Relaxed structures from a DFT study of AlHI adsorbed on Al-terminated γ-TiAl(110)

They can include metastable forms and reference structures, such as a clean host or a free molecule. Learned potentials proposed many of the starting structures, and made any amorphous part.

A slab (Al49HITi36), relaxed in rev-vdW-DF2 with the first 48 atoms held:
87
Lattice="12.1905 0 0 -4.0635 11.2331 0 0 0 25" pbc="T T F"
Al 0 1.404 6
Al 4.064 1.404 6
Al 8.127 1.404 6
Al 0 4.212 6
Al 4.064 4.212 6
Al 8.127 4.212 6
Al 0 7.021 6
Al 4.064 7.021 6
Al 8.127 7.021 6
Al 0 9.829 6
Al 4.064 9.829 6
Al 8.127 9.829 6
Ti 2.032 0 7.404
Ti 6.095 0 7.404
Ti 10.159 0 7.404
Ti 2.032 2.808 7.404
Ti 6.095 2.808 7.404
Ti 10.159 2.808 7.404
Ti -2.032 5.617 7.404
Ti 2.032 5.617 7.404
Ti 6.095 5.617 7.404
Ti -2.032 8.425 7.404
Ti 2.032 8.425 7.404
Ti 6.095 8.425 7.404
Al 0 1.404 8.808
Al 4.064 1.404 8.808
Al 8.127 1.404 8.808
Al 0 4.212 8.808
Al 4.064 4.212 8.808
Al 8.127 4.212 8.808
Al 0 7.021 8.808
Al 4.064 7.021 8.808
Al 8.127 7.021 8.808
Al 0 9.829 8.808
Al 4.064 9.829 8.808
Al 8.127 9.829 8.808
Ti 2.032 0 10.212
Ti 6.095 0 10.212
Ti 10.159 0 10.212
Ti 2.032 2.808 10.212
Ti 6.095 2.808 10.212
Ti 10.159 2.808 10.212
Ti -2.032 5.617 10.212
Ti 2.032 5.617 10.212
Ti 6.095 5.617 10.212
Ti -2.032 8.425 10.212
Ti 2.032 8.425 10.212
Ti 6.095 8.425 10.212
Al 0 1.415 11.629
Al 4.065 1.395 11.641
Al 8.122 1.398 11.643
Al 0 4.223 11.635
Al 4.067 4.209 11.637
Al 8.124 4.205 11.638
Al 0.004 7.028 11.64
Al 4.073 7.018 11.631
Al 8.124 7.011 11.626
Al 4.066 9.834 11.636
Al 8.126 9.837 11.626
Al -0.006 9.826 11.653
Ti 10.177 0.01 13.043
Ti 2.022 2.826 13.038
Ti 10.167 2.82 13.047
Ti 2.056 5.633 13.039
Ti 6.098 5.606 13.045
Ti -2.088 8.428 13.045
Ti 2.059 8.427 13.048
Ti 6.125 8.422 13.027
Ti 2.007 0.008 13.056
Ti 6.09 2.78 13.057
Ti 10.145 5.627 13.056
Ti 2.035 11.197 13.097
Al -0.037 7.044 14.345
Al 0 1.423 14.367
Al 4.039 1.416 14.36
Al 8.145 1.399 14.377
Al 0.002 4.24 14.364
Al 4.067 4.219 14.368
Al 8.123 4.203 14.363
Al 4.121 7.025 14.37
Al 8.11 7.014 14.367
Al 4.173 9.83 14.375
Al 8.118 9.837 14.375
Al -0.201 9.865 14.521
Al 1.883 8.797 15.613
H 0.444 9.714 16.149
I 2.948 8.264 17.856

A slab (Al49HITi36), relaxed in rev-vdW-DF2 with the first 48 atoms held:
87
Lattice="12.1905 0 0 -4.0635 11.2331 0 0 0 25" pbc="T T F"
Al 0 1.404 6
Al 4.064 1.404 6
Al 8.127 1.404 6
Al 0 4.212 6
Al 4.064 4.212 6
Al 8.127 4.212 6
Al 0 7.021 6
Al 4.064 7.021 6
Al 8.127 7.021 6
Al 0 9.829 6
Al 4.064 9.829 6
Al 8.127 9.829 6
Ti 2.032 0 7.404
Ti 6.095 0 7.404
Ti 10.159 0 7.404
Ti 2.032 2.808 7.404
Ti 6.095 2.808 7.404
Ti 10.159 2.808 7.404
Ti -2.032 5.617 7.404
Ti 2.032 5.617 7.404
Ti 6.095 5.617 7.404
Ti -2.032 8.425 7.404
Ti 2.032 8.425 7.404
Ti 6.095 8.425 7.404
Al 0 1.404 8.808
Al 4.064 1.404 8.808
Al 8.127 1.404 8.808
Al 0 4.212 8.808
Al 4.064 4.212 8.808
Al 8.127 4.212 8.808
Al 0 7.021 8.808
Al 4.064 7.021 8.808
Al 8.127 7.021 8.808
Al 0 9.829 8.808
Al 4.064 9.829 8.808
Al 8.127 9.829 8.808
Ti 2.032 0 10.212
Ti 6.095 0 10.212
Ti 10.159 0 10.212
Ti 2.032 2.808 10.212
Ti 6.095 2.808 10.212
Ti 10.159 2.808 10.212
Ti -2.032 5.617 10.212
Ti 2.032 5.617 10.212
Ti 6.095 5.617 10.212
Ti -2.032 8.425 10.212
Ti 2.032 8.425 10.212
Ti 6.095 8.425 10.212
Al -0.004 1.41 11.641
Al 4.059 1.397 11.63
Al 8.133 1.415 11.643
Al 0.002 4.211 11.636
Al 4.062 4.205 11.626
Al 0.007 7.023 11.633
Al 4.065 7.031 11.625
Al 8.128 7.016 11.639
Al -0.002 9.825 11.635
Al 4.068 9.839 11.637
Al 8.124 9.828 11.638
Al 8.123 4.215 11.653
Ti 6.082 -0.001 13.041
Ti 2.041 2.803 13.04
Ti -2.01 5.619 13.047
Ti 2.065 5.622 13.028
Ti 6.042 5.613 13.043
Ti -2.021 8.411 13.041
Ti 2.044 8.431 13.045
Ti -2.034 11.219 13.045
Ti 10.167 0.021 13.056
Ti 6.068 2.8 13.06
Ti 10.173 2.846 13.096
Ti 6.087 8.425 13.054
Al 8.084 7.002 14.345
Al 0.019 1.407 14.382
Al 4.053 1.392 14.366
Al 8.113 1.395 14.356
Al 0.108 4.215 14.375
Al 4.054 4.206 14.374
Al 0.055 7.017 14.367
Al 4.057 7.029 14.368
Al 0.001 9.815 14.367
Al 4.064 9.84 14.36
Al 8.126 9.815 14.369
Al 7.929 4.174 14.524
Al 10.009 5.254 15.613
H 8.569 4.335 16.156
I -1.117 5.822 17.846

A slab (Al49HITi36), relaxed in rev-vdW-DF2 with the first 48 atoms held:
87
Lattice="12.1905 0 0 -4.0635 11.2331 0 0 0 25" pbc="T T F"
Al 0 1.404 6
Al 4.064 1.404 6
Al 8.127 1.404 6
Al 0 4.212 6
Al 4.064 4.212 6
Al 8.127 4.212 6
Al 0 7.021 6
Al 4.064 7.021 6
Al 8.127 7.021 6
Al 0 9.829 6
Al 4.064 9.829 6
Al 8.127 9.829 6
Ti 2.032 0 7.404
Ti 6.095 0 7.404
Ti 10.159 0 7.404
Ti 2.032 2.808 7.404
Ti 6.095 2.808 7.404
Ti 10.159 2.808 7.404
Ti -2.032 5.617 7.404
Ti 2.032 5.617 7.404
Ti 6.095 5.617 7.404
Ti -2.032 8.425 7.404
Ti 2.032 8.425 7.404
Ti 6.095 8.425 7.404
Al 0 1.404 8.808
Al 4.064 1.404 8.808
Al 8.127 1.404 8.808
Al 0 4.212 8.808
Al 4.064 4.212 8.808
Al 8.127 4.212 8.808
Al 0 7.021 8.808
Al 4.064 7.021 8.808
Al 8.127 7.021 8.808
Al 0 9.829 8.808
Al 4.064 9.829 8.808
Al 8.127 9.829 8.808
Ti 2.032 0 10.212
Ti 6.095 0 10.212
Ti 10.159 0 10.212
Ti 2.032 2.808 10.212
Ti 6.095 2.808 10.212
Ti 10.159 2.808 10.212
Ti -2.032 5.617 10.212
Ti 2.032 5.617 10.212
Ti 6.095 5.617 10.212
Ti -2.032 8.425 10.212
Ti 2.032 8.425 10.212
Ti 6.095 8.425 10.212
Al 0.005 1.396 11.617
Al 4.062 1.397 11.634
Al 8.132 1.417 11.641
Al 0.008 4.228 11.622
Al 4.058 4.21 11.631
Al 0.003 7.03 11.636
Al 4.064 7.028 11.629
Al 8.121 7.002 11.643
Al 0.002 9.832 11.64
Al 4.067 9.843 11.64
Al 8.124 9.812 11.629
Al 8.117 4.201 11.658
Ti 10.194 0.003 13.037
Ti 2.001 2.811 13.009
Ti 10.245 2.817 13.039
Ti 2.043 5.634 13.034
Ti -2.043 8.41 13.049
Ti 6.093 8.404 13.045
Ti 2.045 8.456 13.047
Ti -2.063 11.213 13.038
Ti 6.107 0.031 13.071
Ti 6.033 2.804 13.084
Ti -2.01 5.606 13.067
Ti 6.053 5.587 13.072
Al 8.227 1.409 14.335
Al 0.021 1.399 14.368
Al 3.956 1.382 14.357
Al 0.046 4.228 14.374
Al 8.176 4.182 14.37
Al 0.02 7.034 14.364
Al 4.05 7.039 14.359
Al 8.119 6.989 14.374
Al -0.017 9.833 14.362
Al 8.122 9.806 14.366
Al 4.088 9.852 14.369
Al 3.933 4.22 14.502
Al 6.071 2.656 15.72
H 6.764 1.978 16.997
I 4.233 4.188 17.248

A slab (Al49HITi36), relaxed in rev-vdW-DF2 with the first 48 atoms held:
87
Lattice="12.1905 0 0 -4.0635 11.2331 0 0 0 25" pbc="T T F"
Al 0 1.404 6
Al 4.064 1.404 6
Al 8.127 1.404 6
Al 0 4.212 6
Al 4.064 4.212 6
Al 8.127 4.212 6
Al 0 7.021 6
Al 4.064 7.021 6
Al 8.127 7.021 6
Al 0 9.829 6
Al 4.064 9.829 6
Al 8.127 9.829 6
Ti 2.032 0 7.404
Ti 6.095 0 7.404
Ti 10.159 0 7.404
Ti 2.032 2.808 7.404
Ti 6.095 2.808 7.404
Ti 10.159 2.808 7.404
Ti -2.032 5.617 7.404
Ti 2.032 5.617 7.404
Ti 6.095 5.617 7.404
Ti -2.032 8.425 7.404
Ti 2.032 8.425 7.404
Ti 6.095 8.425 7.404
Al 0 1.404 8.808
Al 4.064 1.404 8.808
Al 8.127 1.404 8.808
Al 0 4.212 8.808
Al 4.064 4.212 8.808
Al 8.127 4.212 8.808
Al 0 7.021 8.808
Al 4.064 7.021 8.808
Al 8.127 7.021 8.808
Al 0 9.829 8.808
Al 4.064 9.829 8.808
Al 8.127 9.829 8.808
Ti 2.032 0 10.212
Ti 6.095 0 10.212
Ti 10.159 0 10.212
Ti 2.032 2.808 10.212
Ti 6.095 2.808 10.212
Ti 10.159 2.808 10.212
Ti -2.032 5.617 10.212
Ti 2.032 5.617 10.212
Ti 6.095 5.617 10.212
Ti -2.032 8.425 10.212
Ti 2.032 8.425 10.212
Ti 6.095 8.425 10.212
Al 0.005 1.397 11.607
Al 4.055 1.406 11.631
Al 8.13 1.397 11.647
Al 0.004 4.231 11.613
Al 4.055 4.219 11.637
Al 8.128 4.198 11.641
Al 0.004 7.036 11.63
Al 4.063 7.027 11.649
Al 8.124 6.995 11.634
Al -0.009 9.839 11.629
Al 8.131 9.811 11.618
Al 4.067 9.835 11.652
Ti 1.97 2.822 13.006
Ti 6.073 2.796 12.995
Ti 10.244 2.798 13.023
Ti -2.002 5.607 13.037
Ti 2.009 5.652 13.045
Ti -2.043 8.407 13.03
Ti 6.139 8.397 13.045
Ti -2.064 11.231 13.024
Ti 6.169 11.221 13.032
Ti 6.071 0.014 13.112
Ti 6.086 5.58 13.09
Ti 2.006 8.479 13.084
Al 0.019 1.395 14.358
Al 3.91 1.419 14.36
Al 8.259 1.384 14.354
Al 0.01 4.229 14.36
Al 3.941 4.216 14.361
Al 8.241 4.178 14.354
Al -0.024 7.034 14.366
Al 4.056 7.041 14.369
Al 8.15 6.984 14.367
Al -0.152 9.839 14.398
Al 4.175 9.835 14.361
Al 8.143 9.804 14.361
H 1.726 9.851 14.396
Al 6.093 2.741 15.532
I 6.052 2.739 18.041
